Relaxed surfaces of Cu3Al (Pmmn)

Miller indices refer to the conventional cell with roughly a = 4.2 Å, b = 5.1 Å, c = 4.5 Å. A slab's termination, or an adsorbate's site, needn't be the most stable one. Unless it was free, the lattice is the bulk crystal's, which may come from another functional.

A (001) slab (4 Al and 12 Cu atoms), relaxed in RPBE:
16
Lattice="4.2818 0 0 0 5.2439 0 0 0 21.8206" pbc="T T F"
Cu 1.07 0.004 7.199
Cu 1.07 2.618 7.199
Cu 3.211 1.311 7.787
Al 3.211 3.933 7.761
Al 1.07 1.311 9.394
Cu 1.07 3.933 9.449
Cu 3.211 2.626 10.132
Cu 3.211 5.24 10.132
Cu 1.07 0.004 11.688
Cu 1.07 2.618 11.688
Cu 3.211 1.311 12.372
Al 3.211 3.933 12.426
Cu 1.07 3.933 14.034
Al 1.07 1.311 14.059
Cu 3.211 2.626 14.621
Cu 3.211 5.24 14.621

A (001) slab with O added as an adsorbate (8 Al, 24 Cu and 1 O atoms), relaxed in RPBE with the first 16 atoms held:
33
Lattice="4.2818 5.2439 0 -4.2818 5.2439 0 0 0 21.8206" pbc="T T F"
Cu 1.07 2.618 5.949
Cu -3.211 5.248 5.949
Cu 1.07 5.248 5.949
Cu 1.07 7.862 5.949
Cu -1.07 1.311 6.537
Al -1.07 3.933 6.511
Al 3.211 3.933 6.511
Cu -1.07 6.555 6.537
Al 1.07 1.311 8.144
Al 1.07 6.555 8.144
Cu -3.211 3.933 8.199
Cu 1.07 3.933 8.199
Cu -1.07 2.626 8.882
Cu -1.07 5.24 8.882
Cu 3.211 5.24 8.882
Cu -1.07 7.87 8.882
Cu 1.062 5.251 10.414
Cu 1.062 7.859 10.414
Cu 1.063 2.613 10.457
Cu -3.219 5.253 10.457
Cu -1.076 6.555 11.116
Cu 3.196 6.555 11.109
Al 3.18 3.909 11.187
Al -1.102 3.957 11.187
Cu 0.994 3.973 12.709
Cu 0.994 9.136 12.709
Al 0.94 1.311 12.825
Al 1.046 6.555 12.755
Cu -1.163 2.624 13.355
Cu 3.119 5.242 13.355
Cu -1.054 5.159 13.504
Cu -1.054 7.951 13.504
O -2.217 6.555 14.206

A (001) slab with O added as an adsorbate (8 Al, 24 Cu and 1 O atoms), relaxed in RPBE with the first 16 atoms held:
33
Lattice="4.2818 5.2439 0 -4.2818 5.2439 0 0 0 21.8206" pbc="T T F"
Cu 1.07 2.618 5.949
Cu -3.211 5.248 5.949
Cu 1.07 5.248 5.949
Cu 1.07 7.862 5.949
Cu -1.07 1.311 6.537
Al -1.07 3.933 6.511
Al 3.211 3.933 6.511
Cu -1.07 6.555 6.537
Al 1.07 1.311 8.144
Al 1.07 6.555 8.144
Cu -3.211 3.933 8.199
Cu 1.07 3.933 8.199
Cu -1.07 2.626 8.882
Cu -1.07 5.24 8.882
Cu 3.211 5.24 8.882
Cu -1.07 7.87 8.882
Cu 1.07 2.62 10.443
Cu -3.211 5.249 10.42
Cu 1.07 7.857 10.421
Cu 1.07 5.243 10.458
Cu -1.066 1.332 11.139
Cu -1.075 6.575 11.139
Al -1.09 3.918 11.158
Al -1.051 9.162 11.158
Cu 1.07 4.065 12.737
Al -3.211 6.454 12.757
Al 1.07 6.613 12.83
Cu 1.07 9.159 12.789
Cu -1.068 5.245 13.337
Cu 3.208 5.245 13.337
Cu -1.074 2.643 13.456
Cu -1.067 7.887 13.456
O 1.07 2.507 13.985

A (001) slab with O2H added as an adsorbate (8 Al, 24 Cu, 1 H and 2 O atoms), relaxed in RPBE with the first 16 atoms held:
35
Lattice="4.2818 5.2439 0 -4.2818 5.2439 0 0 0 21.8206" pbc="T T F"
Cu 1.07 2.618 5.949
Cu -3.211 5.248 5.949
Cu 1.07 5.248 5.949
Cu 1.07 7.862 5.949
Cu -1.07 1.311 6.537
Al -1.07 3.933 6.511
Al 3.211 3.933 6.511
Cu -1.07 6.555 6.537
Al 1.07 1.311 8.144
Al 1.07 6.555 8.144
Cu -3.211 3.933 8.199
Cu 1.07 3.933 8.199
Cu -1.07 2.626 8.882
Cu -1.07 5.24 8.882
Cu 3.211 5.24 8.882
Cu -1.07 7.87 8.882
Cu 1.071 2.615 10.444
Cu 1.074 5.242 10.408
Cu -3.21 5.252 10.445
Cu 1.075 7.867 10.407
Cu -1.046 1.311 11.084
Cu -1.073 6.555 11.134
Al -1.08 3.951 11.206
Al -1.081 9.159 11.206
Cu 1.038 3.956 12.736
Al 1.091 6.555 12.698
Cu 1.039 9.153 12.731
Cu -1.052 2.581 13.364
Cu 3.231 5.285 13.364
Cu -1.073 5.178 13.466
Cu -1.071 7.932 13.466
O -1.889 6.556 14.552
Al 0.656 1.318 14.785
O 0.061 1.337 16.408
H 0.669 1.344 17.162

A (001) slab with O2H added as an adsorbate (8 Al, 24 Cu, 1 H and 2 O atoms), relaxed in RPBE with the first 16 atoms held:
35
Lattice="4.2818 5.2439 0 -4.2818 5.2439 0 0 0 21.8206" pbc="T T F"
Cu 1.07 2.618 5.949
Cu -3.211 5.248 5.949
Cu 1.07 5.248 5.949
Cu 1.07 7.862 5.949
Cu -1.07 1.311 6.537
Al -1.07 3.933 6.511
Al 3.211 3.933 6.511
Cu -1.07 6.555 6.537
Al 1.07 1.311 8.144
Al 1.07 6.555 8.144
Cu -3.211 3.933 8.199
Cu 1.07 3.933 8.199
Cu -1.07 2.626 8.882
Cu -1.07 5.24 8.882
Cu 3.211 5.24 8.882
Cu -1.07 7.87 8.882
Cu 1.076 2.611 10.418
Cu -3.217 5.259 10.413
Cu 1.076 5.254 10.42
Cu 1.065 7.85 10.413
Al -1.067 9.176 11.135
Cu -1.069 1.354 11.182
Al -1.074 3.932 11.156
Cu -1.069 6.513 11.18
Cu 1.108 3.932 12.677
Cu 1.04 9.176 12.667
Al -3.207 6.55 12.773
Al 1.074 6.559 12.773
Cu 3.218 5.218 13.359
Cu -1.063 7.889 13.358
Cu -1.065 2.574 13.506
Cu -1.068 5.286 13.501
O -1.208 3.93 14.954
O -0.02 3.934 15.893
H -0.503 4.137 16.718

A (001) slab with O2H added as an adsorbate (8 Al, 24 Cu, 1 H and 2 O atoms), relaxed in RPBE with the first 16 atoms held:
35
Lattice="4.2818 5.2439 0 -4.2818 5.2439 0 0 0 21.8206" pbc="T T F"
Cu 1.07 2.618 5.949
Cu -3.211 5.248 5.949
Cu 1.07 5.248 5.949
Cu 1.07 7.862 5.949
Cu -1.07 1.311 6.537
Al -1.07 3.933 6.511
Al 3.211 3.933 6.511
Cu -1.07 6.555 6.537
Al 1.07 1.311 8.144
Al 1.07 6.555 8.144
Cu -3.211 3.933 8.199
Cu 1.07 3.933 8.199
Cu -1.07 2.626 8.882
Cu -1.07 5.24 8.882
Cu 3.211 5.24 8.882
Cu -1.07 7.87 8.882
Cu 1.078 2.616 10.407
Cu -3.21 5.254 10.418
Cu 1.073 5.255 10.417
Cu 1.066 7.86 10.406
Cu -1.068 1.339 11.148
Al -1.067 9.173 11.134
Al -1.067 3.934 11.208
Cu -1.068 6.516 11.188
Cu 1.102 3.939 12.692
Cu 1.055 9.182 12.696
Al -3.198 6.569 12.764
Al 1.066 6.567 12.765
Cu 3.219 5.228 13.341
Cu -1.066 7.909 13.357
Cu -1.065 2.58 13.464
Cu -1.061 5.292 13.518
O -0.969 4.775 15.361
O -1.063 3.287 15.492
H -0.22 3.1 15.951

A (100) slab (4 Al and 12 Cu atoms), relaxed in RPBE:
16
Lattice="4.5922 0 0 0 5.2439 0 0 0 20.5627" pbc="T T F"
Al 0.731 3.933 7.01
Cu 0.739 1.311 7.061
Cu 3.04 2.632 7.07
Cu 3.04 5.234 7.07
Al 3.831 1.311 9.183
Cu 1.545 2.635 9.211
Cu 3.85 3.933 9.25
Cu 1.545 5.231 9.211
Cu 0.743 1.311 11.313
Cu 3.047 0.013 11.352
Cu 3.047 2.609 11.352
Al 0.761 3.933 11.38
Cu 1.553 0.01 13.493
Cu 1.553 2.612 13.493
Cu 3.853 3.933 13.502
Al 3.861 1.311 13.552

A (100) slab with O added as an adsorbate (8 Al, 24 Cu and 1 O atoms), relaxed in RPBE with the first 16 atoms held:
33
Lattice="4.5922 5.2439 0 -4.5922 5.2439 0 0 0 20.5627" pbc="T T F"
Cu 0.739 1.311 5.811
Cu -1.553 2.632 5.82
Al 0.731 3.933 5.76
Cu -1.553 5.234 5.82
Cu 3.04 5.234 5.82
Cu 0.739 6.555 5.811
Cu -1.553 7.875 5.82
Al 0.731 9.177 5.76
Al -0.761 1.311 7.933
Al -0.761 6.555 7.933
Cu 1.545 2.635 7.961
Cu -0.743 3.933 8
Cu -3.047 5.231 7.961
Cu 1.545 5.231 7.961
Cu 1.545 7.879 7.961
Cu -0.743 9.177 8
Cu 0.732 6.551 10.037
Cu 0.742 1.318 10.087
Cu -1.546 2.604 10.093
Al 0.757 3.942 10.088
Cu -1.579 5.26 10.125
Cu 3.063 5.272 10.124
Cu -1.525 7.887 10.119
Al 0.757 9.188 10.11
Cu 1.554 2.676 12.183
Cu -0.745 3.932 12.244
Cu 1.471 5.253 12.191
Cu 1.552 7.816 12.202
Cu -2.95 5.24 12.331
Al -0.745 6.547 12.27
Cu -0.762 9.081 12.34
Al -0.793 1.408 12.367
O -0.051 0.137 13.348

A (100) slab with O added as an adsorbate (8 Al, 24 Cu and 1 O atoms), relaxed in RPBE with the first 16 atoms held:
33
Lattice="4.5922 5.2439 0 -4.5922 5.2439 0 0 0 20.5627" pbc="T T F"
Cu 0.739 1.311 5.811
Cu -1.553 2.632 5.82
Al 0.731 3.933 5.76
Cu -1.553 5.234 5.82
Cu 3.04 5.234 5.82
Cu 0.739 6.555 5.811
Cu -1.553 7.875 5.82
Al 0.731 9.177 5.76
Al -0.761 1.311 7.933
Al -0.761 6.555 7.933
Cu 1.545 2.635 7.961
Cu -0.743 3.933 8
Cu -3.047 5.231 7.961
Cu 1.545 5.231 7.961
Cu 1.545 7.879 7.961
Cu -0.743 9.177 8
Cu -1.538 5.267 10.05
Cu 0.725 1.297 10.087
Cu -1.547 2.61 10.123
Al 0.779 3.951 10.126
Cu 3.056 5.268 10.114
Cu 0.765 6.539 10.06
Cu -1.545 7.868 10.099
Al 0.736 9.177 10.115
Cu 1.557 2.613 12.222
Cu -0.731 3.978 12.227
Cu -2.966 5.269 12.185
Al -0.732 6.59 12.241
Cu 1.522 7.93 12.183
Cu 1.467 5.265 12.334
Cu -0.739 9.135 12.347
Al -0.652 1.454 12.391
O 3.158 5.457 13.364

A (100) slab with O2H added as an adsorbate (8 Al, 24 Cu, 1 H and 2 O atoms), relaxed in RPBE with the first 16 atoms held:
35
Lattice="4.5922 5.2439 0 -4.5922 5.2439 0 0 0 20.5627" pbc="T T F"
Cu 0.739 1.311 5.811
Cu -1.553 2.632 5.82
Al 0.731 3.933 5.76
Cu -1.553 5.234 5.82
Cu 3.04 5.234 5.82
Cu 0.739 6.555 5.811
Cu -1.553 7.875 5.82
Al 0.731 9.177 5.76
Al -0.761 1.311 7.933
Al -0.761 6.555 7.933
Cu 1.545 2.635 7.961
Cu -0.743 3.933 8
Cu -3.047 5.231 7.961
Cu 1.545 5.231 7.961
Cu 1.545 7.879 7.961
Cu -0.743 9.177 8
Cu 0.736 1.299 10.073
Cu -1.537 2.608 10.103
Al 0.789 3.942 10.127
Cu -1.54 5.259 10.066
Cu 3.064 5.262 10.103
Cu 0.785 6.534 10.07
Cu -1.538 7.867 10.105
Al 0.747 9.178 10.122
Cu 1.499 2.547 12.193
Cu -0.72 3.896 12.205
Cu -2.965 5.26 12.213
Al -0.735 6.578 12.228
Cu 1.54 7.918 12.182
Cu 1.509 5.297 12.304
Cu -0.74 9.166 12.291
O 3.17 5.42 13.339
Al -0.452 1.628 13.572
O -0.27 2.196 15.198
H -0.686 1.723 15.934

A (100) slab with O2H added as an adsorbate (8 Al, 24 Cu, 1 H and 2 O atoms), relaxed in RPBE with the first 16 atoms held:
35
Lattice="4.5922 5.2439 0 -4.5922 5.2439 0 0 0 20.5627" pbc="T T F"
Cu 0.739 1.311 5.811
Cu -1.553 2.632 5.82
Al 0.731 3.933 5.76
Cu -1.553 5.234 5.82
Cu 3.04 5.234 5.82
Cu 0.739 6.555 5.811
Cu -1.553 7.875 5.82
Al 0.731 9.177 5.76
Al -0.761 1.311 7.933
Al -0.761 6.555 7.933
Cu 1.545 2.635 7.961
Cu -0.743 3.933 8
Cu -3.047 5.231 7.961
Cu 1.545 5.231 7.961
Cu 1.545 7.879 7.961
Cu -0.743 9.177 8
Cu 0.754 1.319 10.068
Cu -1.528 2.582 10.099
Al 0.759 3.932 10.09
Cu -1.578 5.255 10.13
Cu 3.06 5.261 10.106
Cu 0.754 6.548 10.052
Cu -1.524 7.891 10.128
Al 0.769 9.18 10.108
Cu 1.524 2.679 12.199
Cu -0.765 3.891 12.208
Cu 1.46 5.253 12.197
Al -0.754 6.563 12.248
Cu 1.614 7.781 12.191
Cu -2.997 5.277 12.293
Cu -0.778 9.137 12.291
O -0.058 0.126 13.332
Al -0.836 1.696 13.547
O -1.18 2.172 15.178
H -0.964 1.587 15.918

A (100) slab with O2H added as an adsorbate (8 Al, 24 Cu, 1 H and 2 O atoms), relaxed in RPBE with the first 16 atoms held:
35
Lattice="4.5922 5.2439 0 -4.5922 5.2439 0 0 0 20.5627" pbc="T T F"
Cu 0.739 1.311 5.811
Cu -1.553 2.632 5.82
Al 0.731 3.933 5.76
Cu -1.553 5.234 5.82
Cu 3.04 5.234 5.82
Cu 0.739 6.555 5.811
Cu -1.553 7.875 5.82
Al 0.731 9.177 5.76
Al -0.761 1.311 7.933
Al -0.761 6.555 7.933
Cu 1.545 2.635 7.961
Cu -0.743 3.933 8
Cu -3.047 5.231 7.961
Cu 1.545 5.231 7.961
Cu 1.545 7.879 7.961
Cu -0.743 9.177 8
Cu 0.749 1.317 10.067
Cu -1.549 2.609 10.063
Al 0.771 3.912 10.13
Cu -1.538 5.264 10.134
Cu 3.034 5.259 10.088
Cu 0.733 6.55 10.06
Al 0.75 9.173 10.087
Cu -1.539 7.846 10.152
Cu -0.761 3.913 12.231
Cu -3.074 5.2 12.179
Cu 1.547 5.248 12.235
Cu 1.54 7.849 12.188
Cu -0.717 9.261 12.217
Al -0.78 1.331 12.253
Cu 1.478 2.635 12.274
Al -0.667 6.486 12.394
O -1.787 7.059 13.752
O -1.03 8.138 14.64
H 2.79 3.187 15.163

A (001) slab with OH added as an adsorbate (8 Al, 24 Cu, 1 H and 1 O atoms), relaxed in RPBE with the first 16 atoms held:
34
Lattice="4.2818 5.2439 0 -4.2818 5.2439 0 0 0 21.8206" pbc="T T F"
Cu 1.07 2.618 5.949
Cu -3.211 5.248 5.949
Cu 1.07 5.248 5.949
Cu 1.07 7.862 5.949
Cu -1.07 1.311 6.537
Al -1.07 3.933 6.511
Al 3.211 3.933 6.511
Cu -1.07 6.555 6.537
Al 1.07 1.311 8.144
Al 1.07 6.555 8.144
Cu -3.211 3.933 8.199
Cu 1.07 3.933 8.199
Cu -1.07 2.626 8.882
Cu -1.07 5.24 8.882
Cu 3.211 5.24 8.882
Cu -1.07 7.87 8.882
Cu 1.083 5.252 10.407
Cu 1.083 7.857 10.407
Cu 1.08 2.61 10.454
Cu -3.202 5.256 10.454
Cu -1.047 6.555 11.101
Cu -1.039 1.311 11.188
Al -1.053 3.912 11.161
Al 3.229 3.954 11.161
Cu -3.194 3.922 12.704
Cu 1.087 3.944 12.704
Al 1.094 6.555 12.756
Al -3.152 6.555 12.882
Cu -1.018 5.266 13.337
Cu -1.018 7.844 13.337
Cu -1.137 2.75 13.442
Cu 3.145 5.116 13.442
O 0.108 1.311 14.468
H 0.507 1.311 15.355

A (001) slab with OH added as an adsorbate (8 Al, 24 Cu, 1 H and 1 O atoms), relaxed in RPBE with the first 16 atoms held:
34
Lattice="4.2818 5.2439 0 -4.2818 5.2439 0 0 0 21.8206" pbc="T T F"
Cu 1.07 2.618 5.949
Cu -3.211 5.248 5.949
Cu 1.07 5.248 5.949
Cu 1.07 7.862 5.949
Cu -1.07 1.311 6.537
Al -1.07 3.933 6.511
Al 3.211 3.933 6.511
Cu -1.07 6.555 6.537
Al 1.07 1.311 8.144
Al 1.07 6.555 8.144
Cu -3.211 3.933 8.199
Cu 1.07 3.933 8.199
Cu -1.07 2.626 8.882
Cu -1.07 5.24 8.882
Cu 3.211 5.24 8.882
Cu -1.07 7.87 8.882
Cu 1.07 2.612 10.415
Cu 1.07 5.242 10.438
Cu -3.211 5.253 10.413
Cu 1.07 7.872 10.443
Cu -1.056 1.31 11.112
Cu -1.085 6.554 11.112
Al -1.07 3.933 11.151
Al 3.21 3.933 11.151
Cu 1.07 3.831 12.762
Cu -3.211 4.042 12.767
Al 1.07 6.553 12.765
Cu -1.092 2.617 13.334
Cu -1.045 5.245 13.338
Cu 3.186 5.245 13.338
Cu -1.049 7.861 13.334
Al -3.211 6.543 14.026
O -3.211 6.482 15.771
H 1.07 2.031 16.325

A (001) slab (8 Al and 24 Cu atoms), relaxed in RPBE with the first 16 atoms held:
32
Lattice="4.2818 5.2439 0 -4.2818 5.2439 0 0 0 21.8206" pbc="T T F"
Cu 1.07 2.618 5.949
Cu -3.211 5.248 5.949
Cu 1.07 5.248 5.949
Cu 1.07 7.862 5.949
Cu -1.07 1.311 6.537
Al -1.07 3.933 6.511
Al 3.211 3.933 6.511
Cu -1.07 6.555 6.537
Al 1.07 1.311 8.144
Al 1.07 6.555 8.144
Cu -3.211 3.933 8.199
Cu 1.07 3.933 8.199
Cu -1.07 2.626 8.882
Cu -1.07 5.24 8.882
Cu 3.211 5.24 8.882
Cu -1.07 7.87 8.882
Cu 1.07 2.617 10.428
Cu -3.211 5.249 10.428
Cu 1.07 5.248 10.427
Cu 1.07 7.861 10.427
Cu -1.071 1.311 11.113
Cu -1.07 6.555 11.113
Al -1.07 3.933 11.162
Al 3.211 3.933 11.162
Al 1.07 1.311 12.795
Cu -3.211 3.933 12.761
Cu 1.07 3.933 12.761
Al 1.07 6.555 12.797
Cu -1.07 2.626 13.352
Cu -1.071 5.24 13.352
Cu 3.212 5.24 13.352
Cu -1.071 7.87 13.352

A (100) slab with OH added as an adsorbate (8 Al, 24 Cu, 1 H and 1 O atoms), relaxed in RPBE with the first 16 atoms held:
34
Lattice="4.5922 5.2439 0 -4.5922 5.2439 0 0 0 20.5627" pbc="T T F"
Cu 0.739 1.311 5.811
Cu -1.553 2.632 5.82
Al 0.731 3.933 5.76
Cu -1.553 5.234 5.82
Cu 3.04 5.234 5.82
Cu 0.739 6.555 5.811
Cu -1.553 7.875 5.82
Al 0.731 9.177 5.76
Al -0.761 1.311 7.933
Al -0.761 6.555 7.933
Cu 1.545 2.635 7.961
Cu -0.743 3.933 8
Cu -3.047 5.231 7.961
Cu 1.545 5.231 7.961
Cu 1.545 7.879 7.961
Cu -0.743 9.177 8
Cu 0.734 1.311 10.048
Cu -1.548 2.604 10.077
Al 0.759 3.935 10.091
Cu -1.546 5.266 10.141
Cu 3.044 5.262 10.077
Cu 0.724 6.555 10.102
Cu -1.546 7.844 10.141
Al 0.759 9.175 10.091
Cu 1.508 2.62 12.198
Cu -0.746 3.926 12.202
Cu -3.085 5.245 12.198
Cu 1.544 5.243 12.202
Cu 1.544 7.866 12.202
Cu -0.746 9.184 12.202
Al -0.76 1.311 12.285
Al -0.734 6.555 12.715
O -0.802 6.555 14.469
H -1.639 6.555 14.955

A (100) slab with OH added as an adsorbate (8 Al, 24 Cu, 1 H and 1 O atoms), relaxed in RPBE with the first 16 atoms held:
34
Lattice="4.5922 5.2439 0 -4.5922 5.2439 0 0 0 20.5627" pbc="T T F"
Cu 0.739 1.311 5.811
Cu -1.553 2.632 5.82
Al 0.731 3.933 5.76
Cu -1.553 5.234 5.82
Cu 3.04 5.234 5.82
Cu 0.739 6.555 5.811
Cu -1.553 7.875 5.82
Al 0.731 9.177 5.76
Al -0.761 1.311 7.933
Al -0.761 6.555 7.933
Cu 1.545 2.635 7.961
Cu -0.743 3.933 8
Cu -3.047 5.231 7.961
Cu 1.545 5.231 7.961
Cu 1.545 7.879 7.961
Cu -0.743 9.177 8
Cu 0.741 6.547 10.031
Cu 0.721 1.322 10.11
Cu -1.541 2.594 10.15
Al 0.738 3.927 10.121
Cu -1.545 5.236 10.108
Cu 3.038 5.25 10.114
Cu -1.521 7.843 10.06
Al 0.761 9.184 10.083
Cu 1.433 7.856 12.147
Cu 1.633 2.617 12.156
Cu -3.055 5.235 12.214
Cu 1.54 5.24 12.21
Cu -0.754 3.971 12.311
Al -0.746 6.526 12.275
Cu -0.751 9.166 12.251
Al -0.735 1.218 12.44
O -0.766 2.353 13.862
H -1.529 2.377 14.465

A (100) slab with OH added as an adsorbate (8 Al, 24 Cu, 1 H and 1 O atoms), relaxed in RPBE with the first 16 atoms held:
34
Lattice="4.5922 5.2439 0 -4.5922 5.2439 0 0 0 20.5627" pbc="T T F"
Cu 0.739 1.311 5.811
Cu -1.553 2.632 5.82
Al 0.731 3.933 5.76
Cu -1.553 5.234 5.82
Cu 3.04 5.234 5.82
Cu 0.739 6.555 5.811
Cu -1.553 7.875 5.82
Al 0.731 9.177 5.76
Al -0.761 1.311 7.933
Al -0.761 6.555 7.933
Cu 1.545 2.635 7.961
Cu -0.743 3.933 8
Cu -3.047 5.231 7.961
Cu 1.545 5.231 7.961
Cu 1.545 7.879 7.961
Cu -0.743 9.177 8
Cu 0.735 1.302 10.071
Cu -1.55 2.611 10.127
Al 0.767 3.939 10.113
Cu -1.532 5.264 10.06
Cu 0.748 6.549 10.058
Cu -1.553 7.862 10.095
Al 0.742 9.182 10.098
Cu 3.048 5.273 10.165
Cu 1.554 2.613 12.23
Cu -0.763 3.947 12.249
Cu -3.003 5.25 12.174
Cu 1.432 5.23 12.235
Cu 1.52 7.897 12.185
Al -0.764 6.563 12.265
Cu -0.728 9.112 12.252
Al -0.661 1.413 12.372
O 3.216 5.627 13.69
H 3.403 5.665 14.642

A (001) slab with H added as an adsorbate (8 Al, 24 Cu and 1 H atoms), relaxed in RPBE with the first 16 atoms held:
33
Lattice="4.2818 5.2439 0 -4.2818 5.2439 0 0 0 21.8206" pbc="T T F"
Cu 1.07 2.618 5.949
Cu -3.211 5.248 5.949
Cu 1.07 5.248 5.949
Cu 1.07 7.862 5.949
Cu -1.07 1.311 6.537
Al -1.07 3.933 6.511
Al 3.211 3.933 6.511
Cu -1.07 6.555 6.537
Al 1.07 1.311 8.144
Al 1.07 6.555 8.144
Cu -3.211 3.933 8.199
Cu 1.07 3.933 8.199
Cu -1.07 2.626 8.882
Cu -1.07 5.24 8.882
Cu 3.211 5.24 8.882
Cu -1.07 7.87 8.882
Cu -3.216 5.253 10.416
Cu 1.066 7.856 10.416
Cu 1.084 2.623 10.453
Cu 1.084 5.243 10.453
Cu -1.049 1.336 11.128
Al -1.077 3.933 11.1
Cu -1.049 6.53 11.128
Al -1.068 9.177 11.172
Cu -3.183 3.933 12.725
Cu 1.115 3.933 12.798
Al -3.161 6.524 12.774
Al 1.12 6.586 12.774
Cu 3.263 5.243 13.347
Cu -1.019 7.866 13.347
Cu -1.02 2.613 13.368
Cu -1.02 5.253 13.368
H -0.147 3.933 14.052

A (001) slab with H added as an adsorbate (8 Al, 24 Cu and 1 H atoms), relaxed in RPBE with the first 16 atoms held:
33
Lattice="4.2818 5.2439 0 -4.2818 5.2439 0 0 0 21.8206" pbc="T T F"
Cu 1.07 2.618 5.949
Cu -3.211 5.248 5.949
Cu 1.07 5.248 5.949
Cu 1.07 7.862 5.949
Cu -1.07 1.311 6.537
Al -1.07 3.933 6.511
Al 3.211 3.933 6.511
Cu -1.07 6.555 6.537
Al 1.07 1.311 8.144
Al 1.07 6.555 8.144
Cu -3.211 3.933 8.199
Cu 1.07 3.933 8.199
Cu -1.07 2.626 8.882
Cu -1.07 5.24 8.882
Cu 3.211 5.24 8.882
Cu -1.07 7.87 8.882
Cu 1.077 2.614 10.429
Cu -3.218 5.252 10.429
Cu 1.077 5.252 10.429
Cu 1.064 7.857 10.429
Cu -1.07 1.342 11.148
Al -1.07 3.933 11.103
Cu -1.07 6.524 11.148
Al 3.211 3.933 11.159
Cu 1.094 3.933 12.732
Cu 1.047 9.177 12.732
Al 1.07 1.311 12.777
Al 1.07 6.555 12.777
Cu -1.07 2.624 13.392
Cu -1.07 5.242 13.392
Cu 3.211 5.241 13.353
Cu -1.07 7.868 13.353
H -1.07 3.933 14.378

A (001) slab with H added as an adsorbate (8 Al, 24 Cu and 1 H atoms), relaxed in RPBE with the first 16 atoms held:
33
Lattice="4.2818 5.2439 0 -4.2818 5.2439 0 0 0 21.8206" pbc="T T F"
Cu 1.07 2.618 5.949
Cu -3.211 5.248 5.949
Cu 1.07 5.248 5.949
Cu 1.07 7.862 5.949
Cu -1.07 1.311 6.537
Al -1.07 3.933 6.511
Al 3.211 3.933 6.511
Cu -1.07 6.555 6.537
Al 1.07 1.311 8.144
Al 1.07 6.555 8.144
Cu -3.211 3.933 8.199
Cu 1.07 3.933 8.199
Cu -1.07 2.626 8.882
Cu -1.07 5.24 8.882
Cu 3.211 5.24 8.882
Cu -1.07 7.87 8.882
Cu 1.07 2.62 10.425
Cu -3.211 5.233 10.416
Cu 1.07 7.852 10.425
Cu 1.07 5.248 10.461
Cu -1.06 1.324 11.116
Cu -1.081 6.568 11.116
Al -1.077 3.924 11.158
Al -1.064 9.168 11.158
Al -3.211 6.513 12.726
Cu 1.07 3.978 12.759
Al 1.07 6.588 12.813
Cu 1.07 9.166 12.776
Cu -1.082 5.255 13.328
Cu 3.223 5.255 13.328
Cu -1.052 2.63 13.372
Cu -1.089 7.874 13.372
H 1.07 2.77 13.901

A (001) slab with S added as an adsorbate (8 Al, 24 Cu and 1 S atoms), relaxed in RPBE with the first 16 atoms held:
33
Lattice="4.2818 5.2439 0 -4.2818 5.2439 0 0 0 21.8206" pbc="T T F"
Cu 1.07 2.618 5.949
Cu -3.211 5.248 5.949
Cu 1.07 5.248 5.949
Cu 1.07 7.862 5.949
Cu -1.07 1.311 6.537
Al -1.07 3.933 6.511
Al 3.211 3.933 6.511
Cu -1.07 6.555 6.537
Al 1.07 1.311 8.144
Al 1.07 6.555 8.144
Cu -3.211 3.933 8.199
Cu 1.07 3.933 8.199
Cu -1.07 2.626 8.882
Cu -1.07 5.24 8.882
Cu 3.211 5.24 8.882
Cu -1.07 7.87 8.882
Cu 1.07 2.606 10.414
Cu 1.07 5.241 10.398
Cu -3.211 5.24 10.461
Cu 1.07 7.86 10.46
Cu -1.069 6.53 11.146
Cu 3.21 6.53 11.146
Al -1.052 3.944 11.156
Al 3.193 3.944 11.156
Al 1.07 1.364 12.739
Cu 1.07 9.028 12.73
Cu 1.07 3.926 12.757
Al 1.07 6.452 12.799
Cu -1.066 2.598 13.331
Cu -1.075 7.842 13.331
Cu -1.077 5.209 13.468
Cu 3.218 5.209 13.468
S -3.211 5.157 14.59

A (001) slab with S added as an adsorbate (8 Al, 24 Cu and 1 S atoms), relaxed in RPBE with the first 16 atoms held:
33
Lattice="4.2818 5.2439 0 -4.2818 5.2439 0 0 0 21.8206" pbc="T T F"
Cu 1.07 2.618 5.949
Cu -3.211 5.248 5.949
Cu 1.07 5.248 5.949
Cu 1.07 7.862 5.949
Cu -1.07 1.311 6.537
Al -1.07 3.933 6.511
Al 3.211 3.933 6.511
Cu -1.07 6.555 6.537
Al 1.07 1.311 8.144
Al 1.07 6.555 8.144
Cu -3.211 3.933 8.199
Cu 1.07 3.933 8.199
Cu -1.07 2.626 8.882
Cu -1.07 5.24 8.882
Cu 3.211 5.24 8.882
Cu -1.07 7.87 8.882
Cu 1.061 2.622 10.445
Cu -3.22 5.244 10.445
Cu 1.056 5.257 10.413
Cu 1.056 7.853 10.413
Cu -1.095 6.555 11.137
Cu 3.19 6.555 11.107
Al 3.182 3.91 11.184
Al -1.1 3.956 11.184
Al 0.959 1.311 12.749
Cu 0.996 3.964 12.717
Cu 0.996 9.145 12.717
Al 1.017 6.555 12.763
Cu -1.171 2.61 13.343
Cu 3.11 5.256 13.343
Cu -1.087 5.159 13.5
Cu -1.087 7.951 13.5
S -2.285 6.555 14.812

A (001) slab with S added as an adsorbate (8 Al, 24 Cu and 1 S atoms), relaxed in RPBE with the first 16 atoms held:
33
Lattice="4.2818 5.2439 0 -4.2818 5.2439 0 0 0 21.8206" pbc="T T F"
Cu 1.07 2.618 5.949
Cu -3.211 5.248 5.949
Cu 1.07 5.248 5.949
Cu 1.07 7.862 5.949
Cu -1.07 1.311 6.537
Al -1.07 3.933 6.511
Al 3.211 3.933 6.511
Cu -1.07 6.555 6.537
Al 1.07 1.311 8.144
Al 1.07 6.555 8.144
Cu -3.211 3.933 8.199
Cu 1.07 3.933 8.199
Cu -1.07 2.626 8.882
Cu -1.07 5.24 8.882
Cu 3.211 5.24 8.882
Cu -1.07 7.87 8.882
Cu 1.063 2.624 10.409
Cu -3.229 5.246 10.445
Cu 1.063 5.242 10.409
Cu 1.053 7.864 10.445
Al -1.093 3.933 11.149
Al 3.208 3.933 11.153
Cu -1.097 6.525 11.159
Cu 3.185 6.584 11.159
Al 1.021 1.334 12.738
Cu 1.03 3.933 12.723
Al 1.021 6.532 12.738
Cu 0.981 9.177 12.763
Cu 3.122 5.228 13.353
Cu -1.16 7.882 13.353
Cu -1.101 2.552 13.47
Cu -1.101 5.314 13.47
S -2.234 3.933 14.818
